Relaxed structures: Cmcm Ca3VN3(001) on Fd-3m C(111)

1 cell of Ca3VN3(001) on 8 of C(111), with [1-10] along [2-31]; the film is strained by +2.6% and −2.4% in the plane and +0.1% along its normal. The learned potential PET-MAD placed the film on the substrate, for up to three pairs of terminations. DFT then relaxed up to 6 Å on each side of the interface, with the rest of the substrate held and the rest of the film rigid, and the same atoms of each slab alone.

The interface (112 C, 27 Ca, 8 H, 27 N and 9 V atoms), relaxed in r2SCAN+rVV10:
183
Lattice="-1.2582 6.5379 0 -6.2911 -2.1793 0 0 0 50.4" pbc="T T F"
H -5.031 -1.453 7.079
H -6.289 0.726 7.079
H -3.773 0.726 7.079
H -1.257 0.726 7.079
H -5.031 2.905 7.079
H -2.515 2.905 7.079
H -3.773 5.085 7.079
H -1.257 5.085 7.079
C -5.032 -1.453 8.179
C -6.291 0.726 8.179
C -3.774 0.726 8.179
C -1.258 0.726 8.179
C -5.032 2.905 8.179
C -2.516 2.905 8.179
C -3.774 5.085 8.179
C -1.258 5.085 8.179
C -6.29 -0.727 8.663
C -3.774 -0.727 8.663
C -5.032 1.452 8.663
C -2.516 1.452 8.663
C -6.29 3.632 8.663
C -3.774 3.632 8.663
C -1.258 3.632 8.663
C -2.516 5.811 8.663
C -6.291 -0.727 10.205
C -3.775 -0.727 10.205
C -5.033 1.453 10.205
C -2.516 1.453 10.205
C -6.291 3.632 10.205
C -3.775 3.632 10.205
C -1.258 3.632 10.205
C -2.516 5.811 10.205
C -5.033 0 10.718
C -2.516 0 10.718
C 0 0 10.718
C -6.291 2.179 10.718
C -3.774 2.179 10.718
C -1.258 2.179 10.718
C -5.033 4.358 10.718
C -2.516 4.358 10.718
C -5.033 0 12.255
C -2.517 0 12.255
C 0 0 12.255
C -6.291 2.179 12.255
C -3.775 2.179 12.255
C -1.258 2.179 12.255
C -5.033 4.359 12.255
C -2.517 4.359 12.255
C -5.033 -1.453 12.769
C -6.291 0.726 12.769
C -3.775 0.726 12.769
C -1.258 0.726 12.769
C -5.033 2.906 12.769
C -2.517 2.906 12.769
C -3.775 5.085 12.769
C -1.258 5.085 12.769
C -5.033 -1.453 14.31
C -6.291 0.726 14.31
C -3.775 0.726 14.31
C -1.258 0.726 14.31
C -5.033 2.906 14.31
C -2.517 2.906 14.31
C -3.775 5.085 14.31
C -1.258 5.085 14.31
C -6.291 -0.726 14.824
C -3.775 -0.726 14.824
C -5.033 1.453 14.824
C -2.517 1.453 14.824
C -6.291 3.632 14.824
C -3.775 3.632 14.824
C -1.258 3.632 14.824
C -2.517 5.811 14.824
C -6.291 -0.726 16.365
C -3.775 -0.726 16.365
C -5.033 1.453 16.365
C -2.517 1.453 16.365
C -6.291 3.632 16.365
C -3.775 3.632 16.365
C -1.258 3.632 16.365
C -2.517 5.811 16.365
C -5.033 0 16.878
C -2.517 0 16.878
C 0 0 16.878
C -6.291 2.179 16.878
C -3.775 2.179 16.878
C -1.258 2.179 16.878
C -5.033 4.359 16.878
C -2.517 4.359 16.878
C -5.03 0.002 18.427
C -2.517 -0.005 18.427
C -6.287 2.176 18.428
C -3.776 2.178 18.423
C -1.253 2.177 18.426
C -5.027 4.358 18.442
C -2.509 4.359 18.428
C -1.259 6.537 18.441
C -5.032 -1.448 18.914
C -6.282 0.727 18.915
C -3.778 0.727 18.915
C -1.267 0.722 18.92
C -5.03 2.9 18.943
C -2.511 2.901 18.899
C -3.767 5.085 18.937
C -1.252 5.083 18.917
C -6.301 0.72 20.508
C -3.78 0.723 20.516
C -1.265 0.725 20.538
C -5.037 2.913 20.523
C -2.511 2.905 20.506
C -3.767 5.092 20.542
C -5.046 -1.452 20.579
C -1.262 5.093 20.562
C -1.263 3.631 20.831
C -6.321 -0.717 20.925
C -3.78 -0.728 20.895
C -2.534 1.463 20.887
C -6.292 3.634 20.966
C -3.748 3.643 20.975
C -2.509 5.812 21.03
C -5.044 1.44 21.078
N -5.034 1.401 22.605
V -3.998 3.032 22.884
Ca -5.343 -1.032 23.062
Ca -2.424 0.232 23.062
Ca -0.995 4.427 23.142
N -4.633 4.52 23.461
N -2.648 2.623 23.924
Ca -4.439 1.288 25.543
N -5.5 -0.853 25.704
N -1.886 0.007 25.731
N -6.64 2.609 25.676
Ca -4.517 4.571 25.733
V -1.365 6.297 25.673
Ca -1.347 2.527 25.829
Ca -5.458 -0.737 28.22
Ca -2.172 0.031 28.219
N -4.276 1.321 28.223
Ca -6.462 2.459 28.218
N -1.586 2.662 28.218
V -3.387 2.89 28.218
N -4.48 4.333 28.216
N -5.55 -0.862 30.742
N -1.947 -0.019 30.745
Ca -4.373 1.2 30.744
Ca -1.363 2.608 30.742
N -6.602 2.666 30.747
Ca -4.621 4.541 30.743
V -1.407 6.286 30.743
Ca -5.458 -0.737 33.271
Ca -2.172 0.031 33.27
N -4.276 1.321 33.273
Ca -6.462 2.459 33.268
N -1.586 2.662 33.269
V -3.387 2.89 33.269
N -4.48 4.333 33.267
N -5.55 -0.862 35.793
N -1.947 -0.019 35.796
Ca -4.373 1.2 35.795
Ca -1.363 2.608 35.793
N -6.602 2.666 35.797
Ca -4.621 4.541 35.794
V -1.407 6.286 35.794
Ca -5.458 -0.737 38.321
Ca -2.172 0.031 38.321
N -4.276 1.321 38.324
Ca -6.462 2.459 38.319
N -1.586 2.662 38.32
V -3.387 2.89 38.32
N -4.48 4.333 38.318
N -5.532 -0.859 40.837
N -1.931 -0.009 40.796
Ca -4.356 1.214 40.774
Ca -1.353 2.622 40.803
N -6.602 2.677 40.799
Ca -4.607 4.516 40.801
V -1.399 6.299 40.842
Ca -2.24 0.046 43.21
N -4.266 1.347 43.17
Ca -6.412 2.443 43.214
N -1.566 2.669 43.229
N -4.469 4.352 43.23
Ca -5.42 -0.672 43.316
V -3.368 2.907 43.273

The slab of Fd-3m C(111) alone (112 C and 8 H atoms), relaxed in r2SCAN+rVV10:
120
Lattice="-1.2582 6.5379 0 -6.2911 -2.1793 0 0 0 28" pbc="T T F"
H -5.031 -1.453 7.019
H -6.289 0.726 7.019
H -3.773 0.726 7.019
H -1.257 0.726 7.019
H -5.031 2.905 7.019
H -2.515 2.905 7.019
H -3.773 5.085 7.019
H -1.257 5.085 7.019
C -5.032 -1.453 8.119
C -6.291 0.726 8.119
C -3.774 0.726 8.119
C -1.258 0.726 8.119
C -5.032 2.905 8.119
C -2.516 2.905 8.119
C -3.774 5.085 8.119
C -1.258 5.085 8.119
C -6.29 -0.727 8.603
C -3.774 -0.727 8.603
C -5.032 1.452 8.603
C -2.516 1.452 8.603
C -6.29 3.632 8.603
C -3.774 3.632 8.603
C -1.258 3.632 8.603
C -2.516 5.811 8.603
C -6.291 -0.727 10.145
C -3.775 -0.727 10.145
C -5.033 1.453 10.145
C -2.516 1.453 10.145
C -6.291 3.632 10.145
C -3.775 3.632 10.145
C -1.258 3.632 10.145
C -2.516 5.811 10.145
C -5.033 0 10.657
C -2.516 0 10.657
C 0 0 10.657
C -6.291 2.179 10.657
C -3.774 2.179 10.657
C -1.258 2.179 10.657
C -5.033 4.358 10.657
C -2.516 4.358 10.657
C -5.033 0 12.195
C -2.517 0 12.195
C 0 0 12.195
C -6.291 2.179 12.195
C -3.775 2.179 12.195
C -1.258 2.179 12.195
C -5.033 4.359 12.195
C -2.517 4.359 12.195
C -5.033 -1.453 12.709
C -6.291 0.726 12.709
C -3.775 0.726 12.709
C -1.258 0.726 12.709
C -5.033 2.906 12.709
C -2.517 2.906 12.709
C -3.775 5.085 12.709
C -1.258 5.085 12.709
C -5.033 -1.453 14.25
C -6.291 0.726 14.25
C -3.775 0.726 14.25
C -1.258 0.726 14.25
C -5.033 2.906 14.25
C -2.517 2.906 14.25
C -3.775 5.085 14.25
C -1.258 5.085 14.25
C -6.291 -0.726 14.763
C -3.775 -0.726 14.763
C -5.033 1.453 14.763
C -2.517 1.453 14.763
C -6.291 3.632 14.763
C -3.775 3.632 14.763
C -1.258 3.632 14.763
C -2.517 5.811 14.763
C -6.291 -0.726 16.304
C -3.775 -0.726 16.304
C -5.033 1.453 16.304
C -2.517 1.453 16.304
C -6.291 3.632 16.304
C -3.775 3.632 16.304
C -1.258 3.632 16.304
C -2.517 5.811 16.304
C -5.033 0 16.818
C -2.517 0 16.818
C 0 0 16.818
C -6.291 2.179 16.818
C -3.775 2.179 16.818
C -1.258 2.179 16.818
C -5.033 4.359 16.818
C -2.517 4.359 16.818
C -5.031 0.005 18.374
C -2.516 0.002 18.377
C -6.293 2.179 18.374
C -3.774 2.184 18.374
C -1.256 2.178 18.377
C -5.036 4.361 18.373
C -2.521 4.356 18.376
C -1.258 6.534 18.375
C -5.035 -1.449 18.858
C -6.29 0.727 18.859
C -3.773 0.732 18.857
C -1.256 0.725 18.858
C -5.034 2.908 18.856
C -2.514 2.904 18.861
C -3.777 5.086 18.857
C -1.262 5.081 18.857
C -5.032 -1.452 20.54
C -6.288 0.725 20.542
C -3.773 0.732 20.549
C -1.257 0.725 20.545
C -5.033 2.91 20.544
C -2.518 2.908 20.542
C -3.777 5.087 20.549
C -1.26 5.083 20.549
C -6.29 -0.727 20.812
C -3.776 -0.722 20.811
C -5.033 1.456 20.813
C -2.513 1.456 20.813
C -6.294 3.634 20.813
C -3.774 3.635 20.815
C -1.257 3.629 20.812
C -2.517 5.811 20.814

The strained slab of Cmcm Ca3VN3(001) alone (27 Ca, 27 N and 9 V atoms), relaxed in r2SCAN+rVV10:
63
Lattice="-1.2582 6.5379 0 -6.2911 -2.1793 0 0 0 33.6" pbc="T T F"
Ca -5.164 -0.708 6.702
V -3.127 2.851 6.692
Ca -2.011 -0.001 6.801
Ca -6.156 2.378 6.801
N -1.31 2.584 6.779
N -4.263 4.296 6.779
N -4.027 1.29 6.873
N -5.298 -0.919 9.219
Ca -1.127 2.571 9.218
V -7.448 4.072 9.159
Ca -4.359 4.446 9.222
N -1.691 -0.064 9.251
Ca -4.108 1.153 9.261
N -6.365 2.626 9.251
Ca -6.218 2.407 11.748
N -1.343 2.609 11.749
V -3.143 2.837 11.749
N -4.237 4.28 11.747
Ca -5.214 -0.789 11.751
Ca -1.929 -0.021 11.75
N -4.033 1.269 11.754
N -5.306 -0.914 14.273
N -1.703 -0.071 14.276
Ca -4.13 1.147 14.275
N -6.358 2.613 14.277
Ca -1.119 2.555 14.273
V -7.455 4.054 14.274
Ca -4.378 4.489 14.274
Ca -5.214 -0.789 16.802
Ca -1.929 -0.021 16.801
N -4.033 1.269 16.804
Ca -6.218 2.407 16.799
N -1.343 2.609 16.8
V -3.143 2.837 16.8
N -4.237 4.28 16.798
N -5.306 -0.914 19.324
N -1.703 -0.071 19.327
Ca -4.13 1.147 19.326
N -6.358 2.613 19.328
Ca -1.119 2.555 19.324
V -7.455 4.054 19.325
Ca -4.378 4.489 19.325
N -4.237 4.28 21.849
Ca -5.214 -0.789 21.852
Ca -1.929 -0.021 21.852
N -4.033 1.269 21.855
Ca -6.218 2.407 21.85
N -1.343 2.609 21.85
V -3.143 2.837 21.851
N -1.687 -0.061 24.327
Ca -4.112 1.162 24.305
N -6.358 2.625 24.33
Ca -1.109 2.57 24.333
Ca -4.363 4.463 24.332
N -5.288 -0.912 24.368
V -7.446 4.067 24.372
Ca -1.996 -0.006 26.741
N -4.022 1.294 26.701
Ca -6.168 2.391 26.745
Ca -5.176 -0.725 26.847
N -1.323 2.616 26.76
V -3.125 2.854 26.804
N -4.225 4.3 26.761
